Relaxed crystal structures

Zn2Al2PN5 (Pmmn), relaxed in r2SCAN+rVV10:
{"group": "Pmmn", "origin": 2, "cell": {"a": 2.952, "b": 14.503, "c": 4.746}, "sites": [["Zn", "4e", 0.25, 0.6417, 0.1378], ["Al", "4e", 0.25, 0.0387, 0.3077], ["P", "2a", 0.25, 0.25, 0.3624], ["N", "2b", 0.25, 0.75, 0.4248], ["N", "4e", 0.25, 0.0383, 0.7196], ["N", "4e", 0.25, 0.1585, 0.1748]]}

Zn2Al2PN5 (Cmc21), relaxed in r2SCAN+rVV10:
{"group": "Cmc2_1", "cell": {"a": 15.292, "b": 5.454, "c": 4.986}, "sites": [["P", "4a", 0, 0.34, 0], ["Zn", "8b", 0.1011, 0.8344, 0.011], ["Al", "8b", 0.2005, 0.341, 0.0181], ["N", "4a", 0, 0.3851, 0.3417], ["N", "8b", 0.089, 0.8051, 0.4203], ["N", "8b", 0.2063, 0.3412, 0.3893]]}

Zn2Al2PN5 (P21), relaxed in r2SCAN+rVV10:
{"group": "P2_1", "cell": {"a": 5.352, "b": 5.031, "c": 8.158, "beta": 109.33}, "sites": [["Zn", "2a", 0.3306, 0.0033, -0.0018], ["Al", "2a", 0.9498, -0.0009, 0.1986], ["Zn", "2a", 0.5409, 0, 0.4041], ["Al", "2a", 0.1233, 0.009, 0.601], ["P", "2a", 0.7264, 0.006, 0.8008], ["N", "2a", 0.3107, 0.4065, 0.015], ["N", "2a", 0.9905, 0.378, 0.2127], ["N", "2a", 0.5233, 0.4025, 0.3662], ["N", "2a", 0.1097, 0.3778, 0.6052], ["N", "2a", 0.7392, 0.3328, 0.8002]]}

Zn2Al2PN5 (P1), relaxed in r2SCAN+rVV10:
{"group": "P1", "cell": {"a": 6.222, "b": 13.322, "c": 5.033, "alpha": 89.98, "beta": 90.1, "gamma": 96.67}, "sites": [["Al", "1a", 0.133, 0.5333, 0], ["Al", "1a", 0.644, 0.5352, -0.003], ["Zn", "1a", 0.1759, 0.6677, 0.494], ["Al", "1a", 0.6804, 0.6732, 0.4902], ["P", "1a", 0.9438, 0.7321, -0.0026], ["Zn", "1a", 0.4436, 0.7414, -0.0046], ["Zn", "1a", 0.9734, 0.8673, 0.4924], ["P", "1a", 0.4746, 0.8726, 0.4947], ["Al", "1a", 0.2358, 0.9312, -0.008], ["Zn", "1a", 0.7412, 0.9343, -0.0061], ["Zn", "1a", 0.2735, 0.0699, 0.4944], ["Al", "1a", 0.7712, 0.0728, 0.4918], ["P", "1a", 0.0396, 0.1319, -0.0056], ["Zn", "1a", 0.5388, 0.1362, -0.0074], ["Zn", "1a", 0.0722, 0.264, 0.4942], ["P", "1a", 0.5757, 0.2708, 0.4976], ["Al", "1a", 0.3441, 0.3334, -0.0104], ["Zn", "1a", 0.8388, 0.3316, -0.0047], ["Al", "1a", 0.3758, 0.4683, 0.4959], ["Al", "1a", 0.8684, 0.4693, 0.5011], ["N", "1a", 0.1371, 0.5221, 0.3692], ["N", "1a", 0.6353, 0.5393, 0.3742], ["N", "1a", 0.1467, 0.6714, 0.8988], ["N", "1a", 0.7093, 0.6738, 0.8706], ["N", "1a", 0.9294, 0.7303, 0.3229], ["N", "1a", 0.4616, 0.7529, 0.4], ["N", "1a", 0.9798, 0.8504, 0.8935], ["N", "1a", 0.4625, 0.8792, 0.8214], ["N", "1a", 0.2723, 0.9255, 0.3624], ["N", "1a", 0.705, 0.9369, 0.3945], ["N", "1a", 0.2365, 0.0668, 0.8946], ["N", "1a", 0.8106, 0.0789, 0.8623], ["N", "1a", 0.0234, 0.1257, 0.3212], ["N", "1a", 0.554, 0.1527, 0.3936], ["N", "1a", 0.0868, 0.2515, 0.8992], ["N", "1a", 0.5594, 0.2727, 0.8224], ["N", "1a", 0.374, 0.3307, 0.3699], ["N", "1a", 0.8065, 0.3322, 0.3979], ["N", "1a", 0.3721, 0.4703, 0.8739], ["N", "1a", 0.8726, 0.4733, 0.8701]]}

Zn2AlPN4 (Pc), relaxed in r2SCAN+rVV10:
{"group": "Pn", "cell": {"a": 6.229, "b": 5.278, "c": 5.036, "beta": 90.04}, "sites": [["Al", "2a", 0.25, 0.824, 0], ["Zn", "2a", 0.7527, 0.8275, 0.0011], ["P", "2a", 0.0011, 0.3232, 0.0015], ["Zn", "2a", 0.5013, 0.3418, -0.0001], ["N", "2a", 0.2854, 0.8097, 0.3707], ["N", "2a", 0.7166, 0.8356, 0.402], ["N", "2a", 0.9876, 0.3093, 0.3282], ["N", "2a", 0.5156, 0.3783, 0.4034]]}

Zn2AlPN4 (Pmn21), relaxed in r2SCAN+rVV10:
{"group": "Pmn2_1", "cell": {"a": 6.02, "b": 5.439, "c": 5.048}, "sites": [["P", "2a", 0, 0.8336, 0], ["Al", "2a", 0, 0.1498, 0.4975], ["Zn", "4b", 0.2479, 0.3314, -0.0003], ["N", "2a", 0, 0.8469, 0.3252], ["N", "2a", 0, 0.1112, 0.8682], ["N", "4b", 0.2701, 0.3114, 0.401]]}

Be2AlPN4 (Pc), relaxed in r2SCAN+rVV10:
{"group": "Pn", "cell": {"a": 5.745, "b": 5.007, "c": 4.67, "beta": 90.1}, "sites": [["Al", "2a", 0.25, 0.8366, 0], ["Be", "2a", 0.7517, 0.8209, 0.0044], ["P", "2a", 0.0012, 0.3349, 0.0056], ["Be", "2a", 0.5013, 0.3444, 0.0055], ["N", "2a", 0.2648, 0.8316, 0.4032], ["N", "2a", 0.7387, 0.8105, 0.3811], ["N", "2a", 0.0111, 0.3339, 0.359], ["N", "2a", 0.4913, 0.3577, 0.3826]]}

Zn2Al2PN5 (Pc), relaxed in r2SCAN+rVV10:
{"group": "Pn", "cell": {"a": 6.223, "b": 26.476, "c": 5.028, "beta": 90.07}, "sites": [["Al", "2a", 0.75, 0.0351, 0.5], ["Zn", "2a", 0.253, 0.0345, 0.501], ["P", "2a", 0.001, 0.0644, 0.0017], ["Zn", "2a", 0.5015, 0.0683, -0.0001], ["P", "2a", 0.5011, 0.1351, 0.5017], ["Zn", "2a", 0.0008, 0.1313, 0.4998], ["Al", "2a", 0.2497, 0.1643, 0.0001], ["Zn", "2a", 0.7536, 0.1653, 0.0005], ["Al", "2a", 0.749, 0.2349, 0.4994], ["Zn", "2a", 0.2522, 0.2336, 0.5023], ["P", "2a", 0.0027, 0.2644, 0.0024], ["Zn", "2a", 0.5019, 0.2666, 0.0002], ["P", "2a", 0.5054, 0.3342, 0.5057], ["Zn", "2a", 0.0035, 0.3302, 0.5029], ["Al", "2a", 0.2579, 0.3646, -0.0025], ["Zn", "2a", 0.7529, 0.3652, 0.0027], ["Al", "2a", 0.2561, 0.4331, 0.5042], ["Al", "2a", 0.7469, 0.4332, 0.5094], ["Al", "2a", -0.0008, 0.4658, 0.0032], ["Al", "2a", 0.5017, 0.4672, 0.0039], ["N", "2a", 0.7852, 0.0379, 0.871], ["N", "2a", 0.2167, 0.0328, 0.9022], ["N", "2a", 0.9876, 0.0617, 0.3287], ["N", "2a", 0.5159, 0.0756, 0.4036], ["N", "2a", 0.488, 0.1379, 0.8287], ["N", "2a", 0.0154, 0.1239, 0.9033], ["N", "2a", 0.2849, 0.1615, 0.371], ["N", "2a", 0.7162, 0.1669, 0.4019], ["N", "2a", 0.7872, 0.2377, 0.8701], ["N", "2a", 0.2165, 0.2321, 0.9027], ["N", "2a", 0.9881, 0.2613, 0.3293], ["N", "2a", 0.5123, 0.2751, 0.4012], ["N", "2a", 0.4898, 0.3348, 0.8307], ["N", "2a", 0.0198, 0.3241, 0.9077], ["N", "2a", 0.2875, 0.3641, 0.3784], ["N", "2a", 0.7223, 0.3646, 0.4065], ["N", "2a", 0.2492, 0.4321, 0.883], ["N", "2a", 0.75, 0.4365, 0.8793], ["N", "2a", 0.0012, 0.4637, 0.3822], ["N", "2a", 0.5015, 0.4669, 0.3824]]}

Zn2Al2PN5 (P1), relaxed in r2SCAN+rVV10:
{"group": "P1", "cell": {"a": 8.176, "b": 15.345, "c": 5.036, "alpha": 90.06, "beta": 89.97, "gamma": 79.86}, "sites": [["P", "1a", 0, 0, 0], ["Al", "1a", 0.6678, 0.9317, -0.0026], ["Zn", "1a", 0.3383, 0.8709, -0.0027], ["Zn", "1a", 0.0026, 0.8007, -0.0009], ["P", "1a", 0.6694, 0.7319, -0.0009], ["Al", "1a", 0.3392, 0.6652, -0.0026], ["Zn", "1a", 0.0093, 0.6061, -0.0008], ["Zn", "1a", 0.6741, 0.5335, -0.0008], ["P", "1a", 0.3376, 0.4669, 0.0022], ["Al", "1a", 0.0126, 0.3983, -0.0048], ["Zn", "1a", 0.6774, 0.337, -0.0022], ["Al", "1a", 0.3403, 0.2681, 0.0002], ["Al", "1a", 0.0026, 0.1991, 0.0039], ["Al", "1a", 0.674, 0.137, 0.0015], ["Zn", "1a", 0.3372, 0.0673, -0.0025], ["P", "1a", 0.4513, 0.9588, 0.4986], ["Al", "1a", 0.1181, 0.8929, 0.4969], ["Zn", "1a", 0.7799, 0.8208, 0.4975], ["Zn", "1a", 0.4512, 0.7596, 0.4983], ["P", "1a", 0.1221, 0.6931, 0.4996], ["Al", "1a", 0.79, 0.6253, 0.498], ["Zn", "1a", 0.4524, 0.5561, 0.498], ["Zn", "1a", 0.1216, 0.4937, 0.5012], ["P", "1a", 0.7924, 0.4246, 0.5031], ["Al", "1a", 0.4527, 0.3593, 0.4955], ["Al", "1a", 0.1182, 0.2884, 0.5018], ["Al", "1a", 0.7905, 0.2248, 0.5038], ["Al", "1a", 0.4554, 0.1571, 0.5022], ["Zn", "1a", 0.1146, 0.0866, 0.4976], ["Zn", "1a", 0.778, 0.0265, 0.4953], ["N", "1a", 0.0026, 0.9911, 0.3259], ["N", "1a", 0.6399, 0.935, 0.3681], ["N", "1a", 0.3417, 0.8831, 0.4001], ["N", "1a", 0.0294, 0.7923, 0.3997], ["N", "1a", 0.674, 0.7233, 0.3256], ["N", "1a", 0.3102, 0.6707, 0.368], ["N", "1a", 0.0134, 0.6171, 0.4025], ["N", "1a", 0.7031, 0.5237, 0.3995], ["N", "1a", 0.3454, 0.4611, 0.3286], ["N", "1a", 0.9842, 0.3998, 0.3747], ["N", "1a", 0.6838, 0.3469, 0.4093], ["N", "1a", 0.3403, 0.2699, 0.3777], ["N", "1a", 1.0052, 0.2052, 0.3723], ["N", "1a", 0.6679, 0.1452, 0.3694], ["N", "1a", 0.3601, 0.058, 0.4001], ["N", "1a", 0.4654, 0.9569, 0.8251], ["N", "1a", 0.096, 0.9062, 0.8671], ["N", "1a", 0.7593, 0.8149, 0.9015], ["N", "1a", 0.4734, 0.7466, 0.8991], ["N", "1a", 0.1364, 0.6932, 0.826], ["N", "1a", 0.7703, 0.6386, 0.8681], ["N", "1a", 0.4306, 0.5478, 0.8999], ["N", "1a", 0.1413, 0.4837, 0.9045], ["N", "1a", 0.807, 0.4259, 0.829], ["N", "1a", 0.4319, 0.3701, 0.8749], ["N", "1a", 0.1204, 0.2875, 0.8778], ["N", "1a", 0.7895, 0.2209, 0.8714], ["N", "1a", 0.4573, 0.1633, 0.8718], ["N", "1a", 0.0916, 0.0816, 0.9016], ["N", "1a", 0.7989, 0.0184, 0.9038]]}

Zn2Al2PN5 (Cc), relaxed in r2SCAN+rVV10:
{"group": "Cc", "cell": {"a": 5.313, "b": 15.424, "c": 5.356, "beta": 109.95}, "sites": [["Zn", "4a", 0, 0.2502, 0], ["Al", "4a", 0.4996, 0.3495, -0.0017], ["Zn", "4a", -0.0037, 0.4531, -0.0039], ["Al", "4a", 0.5064, 0.5499, 0.0096], ["P", "4a", 0.0061, 0.6505, 0.0015], ["N", "4a", 0.1001, 0.2585, 0.3969], ["N", "4a", 0.6669, 0.3557, 0.384], ["N", "4a", 0.133, 0.4326, 0.3922], ["N", "4a", 0.6018, 0.5504, 0.3735], ["N", "4a", 0.119, 0.6497, 0.3314]]}

Zn2Al2PN5 (Pna21), relaxed in r2SCAN+rVV10:
{"group": "Pna2_1", "cell": {"a": 5.408, "b": 15.368, "c": 4.986}, "sites": [["Zn", "4a", 0.1687, 0.001, 0], ["Zn", "4a", 0.1708, 0.2009, 0.0042], ["Al", "4a", 0.1546, 0.5994, 0.9987], ["Al", "4a", 0.1637, 0.7999, 0.9956], ["P", "4a", 0.1687, 0.4005, 0.9964], ["N", "4a", 0.1142, 0.5999, 0.375], ["N", "4a", 0.1625, 0.394, 0.3318], ["N", "4a", 0.1689, 0.1978, 0.4073], ["N", "4a", 0.183, 0.8168, 0.372], ["N", "4a", 0.1939, 0.9927, 0.408]]}
